Relaxed structures: Pt(001) on ZnO(10−10) (wurtzite structure)

The metal film is strained to fit the substrate, and the learned potential PET-MAD placed it. DFT then relaxed the substrate's upper half and the film's two nearest planes, with the rest of the film rigid.

The substrate's slab alone (30 O and 30 Zn atoms), relaxed in r2SCAN+rVV10:
60
Lattice="3.2252 5.1955 0 -12.9007 5.1955 0 0 0 25.5806" pbc="T T F"
O -3.225 1.986 5.5
O 0 1.986 5.5
O -9.675 7.181 5.5
O -6.45 7.181 5.5
O -3.225 7.181 5.5
Zn -0.003 0.167 5.771
Zn -9.678 5.362 5.771
Zn -6.453 5.362 5.771
Zn -3.228 5.362 5.771
Zn -0.003 5.362 5.771
Zn -4.837 2.583 6.318
Zn -1.612 2.583 6.318
Zn -11.287 7.779 6.318
Zn -8.062 7.779 6.318
Zn -4.837 7.779 6.318
O -11.291 4.55 6.381
O -8.066 4.55 6.381
O -4.84 4.55 6.381
O -1.615 4.55 6.381
O 1.61 4.55 6.381
O -4.838 1.973 8.28
O -1.613 1.973 8.28
Zn -11.288 5.197 8.28
Zn -8.063 5.197 8.28
Zn -4.838 5.197 8.28
Zn -1.613 5.197 8.28
Zn 1.613 5.197 8.28
O -11.288 7.169 8.28
O -8.063 7.169 8.28
O -4.838 7.169 8.28
Zn -6.451 2.618 9.129
Zn -3.226 2.618 9.129
Zn -0.001 2.618 9.129
Zn -9.677 7.813 9.129
Zn -6.451 7.813 9.129
O -9.676 4.583 9.18
O -6.451 4.583 9.18
O -3.226 4.583 9.18
O -0.001 4.583 9.18
O -9.676 9.778 9.18
O -3.225 1.987 11.044
O 0 1.987 11.044
O -9.675 7.182 11.044
O -6.45 7.182 11.044
O -3.225 7.182 11.044
Zn -0.001 0.02 11.136
Zn -9.676 5.216 11.136
Zn -6.451 5.216 11.136
Zn -3.226 5.216 11.136
Zn -0.001 5.216 11.136
Zn -4.838 2.797 11.659
Zn -1.612 2.797 11.659
Zn 1.613 2.797 11.659
Zn -8.063 7.993 11.659
Zn -4.838 7.993 11.659
O -11.289 4.617 11.955
O -8.064 4.617 11.955
O -4.838 4.617 11.955
O -1.613 4.617 11.955
O 1.612 4.617 11.955

The strained film alone (44 Pt atoms), relaxed in r2SCAN+rVV10:
44
Lattice="3.2252 5.1955 0 -12.9007 5.1955 0 0 0 25.5806" pbc="T T F"
Pt -1.344 1.742 14.032
Pt -5.156 2.687 14.032
Pt 1.001 3.159 14.032
Pt -8.968 3.632 14.032
Pt -2.81 4.104 14.032
Pt -6.622 5.048 14.032
Pt -0.465 5.521 14.032
Pt -10.434 5.993 14.032
Pt -4.276 6.465 14.032
Pt -8.088 7.41 14.032
Pt -9.554 9.772 14.032
Pt 0.562 1.271 15.962
Pt -3.25 2.216 15.962
Pt -7.061 3.16 15.962
Pt -0.904 3.633 15.962
Pt -4.716 4.577 15.962
Pt 1.441 5.05 15.962
Pt -8.527 5.522 15.962
Pt -2.37 5.994 15.962
Pt -6.182 6.939 15.962
Pt -9.993 7.884 15.962
Pt -7.648 9.301 15.962
Pt -1.343 1.746 17.924
Pt -5.154 2.69 17.924
Pt 1.003 3.163 17.924
Pt -8.966 3.635 17.924
Pt -2.809 4.107 17.924
Pt -6.62 5.052 17.924
Pt -0.463 5.524 17.924
Pt -10.432 5.997 17.924
Pt -4.275 6.469 17.924
Pt -8.086 7.414 17.924
Pt -9.552 9.775 17.924
Pt 0.563 1.273 19.887
Pt -3.248 2.218 19.887
Pt -7.06 3.163 19.887
Pt -0.903 3.635 19.887
Pt -4.714 4.58 19.887
Pt 1.443 5.052 19.887
Pt -8.526 5.524 19.887
Pt -2.369 5.997 19.887
Pt -6.18 6.941 19.887
Pt -9.992 7.886 19.887
Pt -7.646 9.303 19.887
